Relaxed surfaces of WTi7Cu8P12 (Pm)

Miller indices refer to the conventional cell with roughly a = 6.3 Å, b = 3.6 Å, c = 17.9 Å, beta = 90.0°. A slab's termination, or an adsorbate's site, needn't be the most stable one. Unless it was free, the lattice is the bulk crystal's, which may come from another functional.

A (001) slab (8 Cu, 12 P, 7 Ti and 1 W atoms), relaxed in r2SCAN with the first 12 atoms held:
28
Lattice="3.6249 0 0 0 6.3331 0 0 0 31.0799" pbc="T T F"
W 0 0.256 12.437
Ti 1.812 2.971 12.539
P 1.812 5.265 13.718
P 0 2.129 14.033
Cu 1.812 0.98 14.746
Cu 0 4.274 14.732
Cu 1.812 5.265 16.256
Cu 0 2.092 16.368
P 1.812 1.015 17.146
P 0 4.22 17.111
Ti 1.812 3.15 18.524
Ti 0 6.305 18.549
Cu 0 4.232 7.611
Cu 1.812 1.115 7.72
P 1.812 5.318 8.048
P 0 2.16 8.234
Ti 1.812 3.281 9.592
Ti 0 6.307 9.625
P 1.812 1.092 10.989
P 0 4.292 11.149
P 0 2.089 20.013
P 1.812 5.245 20.016
Ti 1.812 3.146 21.478
Ti 0 6.306 21.481
P 1.812 1.03 22.947
P 0 4.197 22.965
Cu 0 2.092 23.415
Cu 1.812 5.263 23.427

A (110) slab (32 Cu, 48 P, 28 Ti and 4 W atoms), relaxed in r2SCAN with the first 50 atoms held:
112
Lattice="7.2971 0 0 -0.0313 17.9137 0 0 0 29.3988" pbc="T T F"
W 0.191 14.822 11.673
Cu 5.47 0.726 12.592
Cu 1.816 0.839 12.589
P 1.812 4.476 12.591
P 5.453 4.48 12.586
Cu 1.819 8.18 12.598
Cu 5.471 8.174 12.6
P 1.825 10.599 12.604
P 5.476 10.561 12.605
P 5.439 16.102 12.59
P 1.817 16.417 12.605
P 3.662 1.58 13.647
P 7.278 1.616 13.628
P -0.001 7.358 13.644
P 3.644 7.361 13.642
Cu 3.642 9.753 13.643
Cu 7.216 17.129 13.608
Cu 0.009 9.759 13.652
P 0.02 13.381 13.662
P 3.681 13.527 13.669
Cu 3.678 17.114 13.671
Ti 1.647 14.921 14.595
Ti 1.833 2.992 14.69
Ti 5.472 3.017 14.684
Ti 1.828 5.947 14.69
Ti 5.476 5.946 14.689
Ti 1.873 11.974 14.721
Ti 5.454 11.989 14.683
W 5.688 14.819 14.819
Cu 3.669 0.723 15.738
Cu 0.015 0.835 15.735
P 0.011 4.473 15.737
P 3.652 4.477 15.732
Cu 0.018 8.177 15.744
Cu 3.67 8.171 15.746
P 3.638 16.099 15.736
P 0.024 10.596 15.75
P 3.675 10.558 15.751
P 0.016 16.414 15.751
P 1.862 1.577 16.793
P 5.477 1.612 16.774
P 1.843 7.358 16.788
P 5.496 7.355 16.79
Cu 1.841 9.75 16.789
Cu 5.505 9.756 16.798
P 5.516 13.377 16.808
P 1.88 13.524 16.815
Cu 1.877 17.111 16.817
Cu 5.415 17.126 16.754
Ti 7.143 14.917 17.741
P 3.552 13.507 7.666
P -0.003 13.585 7.746
Ti 1.722 12.073 8.63
Ti 5.508 12.106 8.663
Ti 5.292 14.866 8.679
W 1.898 14.848 8.945
P 3.636 10.549 9.31
P 7.266 10.48 9.302
P -0.009 16.379 9.268
P 3.608 16.55 9.261
Cu 3.656 0.822 9.799
Cu 7.279 0.725 9.851
Cu 7.281 8.249 9.888
Cu 3.633 8.269 9.888
P 1.807 1.827 10.439
P 5.455 7.158 10.447
P 5.477 1.806 10.472
P 1.814 7.163 10.452
Cu 1.813 9.826 10.451
Cu 5.447 9.817 10.455
Cu 5.454 17.048 10.495
Cu 1.791 17.167 10.468
P 1.829 13.338 10.705
P 5.46 13.513 10.682
Ti 3.424 14.982 11.462
Ti 3.696 11.906 11.613
Ti 7.247 11.912 11.558
Ti 3.649 2.913 11.702
Ti 7.286 2.939 11.684
Ti 3.638 6.044 11.696
Ti 7.282 6.046 11.696
Ti 0.058 11.882 17.727
Ti 3.658 11.909 17.716
W 3.914 14.955 17.697
Ti 0.017 2.962 17.804
Ti 3.675 2.968 17.811
Ti 0.023 5.994 17.816
Ti 3.667 5.998 17.811
P 1.846 4.479 18.779
P 5.497 4.467 18.772
Cu 5.509 0.778 18.941
Cu 1.861 1.015 18.927
Cu 1.854 8.098 18.941
Cu 5.498 8.082 18.94
P 5.504 10.789 18.945
P 1.891 15.604 18.922
P 1.858 10.77 18.956
P 5.497 16.255 18.985
Cu 3.474 17.164 19.34
Cu 0.237 17.147 19.359
Cu 0.023 9.667 19.493
Cu 3.687 9.674 19.5
P 0.031 1.484 20.072
P 3.685 1.483 20.076
P 0.025 7.432 20.09
P 3.676 7.426 20.089
Ti 5.495 3.052 20.75
Ti 1.856 3.101 20.794
Ti 5.503 5.841 20.783
Ti 1.846 5.858 20.779
P 0.022 4.452 21.767
P 3.683 4.454 21.766

A (100) slab (16 Cu, 24 P, 14 Ti and 2 W atoms), relaxed in r2SCAN with the first 29 atoms held:
56
Lattice="3.6249 0 0 0 17.9138 0 0 0 29.5774" pbc="T T F"
Ti 0 11.965 11.595
W 0 3.092 11.856
Cu 1.812 0.785 12.584
P 1.812 16.298 12.625
P 1.812 4.533 12.693
Cu 1.812 8.155 12.673
P 1.812 10.556 12.658
P 0 1.5 13.732
P 0 7.318 13.73
Cu 0 9.737 13.718
P 0 13.441 13.703
Cu 0 17.078 13.7
Ti 1.812 2.996 14.571
Ti 1.812 5.943 14.825
Ti 1.812 11.97 14.762
Ti 1.812 14.925 14.762
Cu 0 8.167 15.822
P 0 10.559 15.82
P 0 16.34 15.829
Cu 0 0.806 15.878
P 0 4.393 15.874
P 1.812 1.822 16.867
P 1.812 7.362 16.899
Cu 1.812 9.749 16.889
P 1.812 13.443 16.86
Cu 1.812 17.197 16.873
Ti 0 5.934 17.915
Ti 0 11.977 17.928
Ti 0 14.907 17.917
P 0 13.533 7.663
Ti 1.812 12.117 8.627
Ti 1.812 14.916 8.674
P 0 10.521 9.321
P 0 16.521 9.381
Cu 0 8.279 9.927
Cu 0 0.833 10.309
P 1.812 2.237 10.349
P 1.812 7.173 10.506
Cu 1.812 9.868 10.495
Cu 1.812 17.07 10.522
P 1.812 13.47 10.637
Ti 0 14.951 11.612
Ti 0 6.032 11.718
W 0 3.029 18.167
P 1.812 4.505 18.947
Cu 1.812 0.873 18.961
Cu 1.812 8.087 19.046
P 1.812 16.125 19.033
P 1.812 10.768 19.068
Cu 0 9.667 19.628
Cu 0 17.18 19.645
P 0 1.459 20.222
P 0 7.425 20.211
Ti 1.812 3.068 20.831
Ti 1.812 5.877 20.957
P 0 4.471 21.928
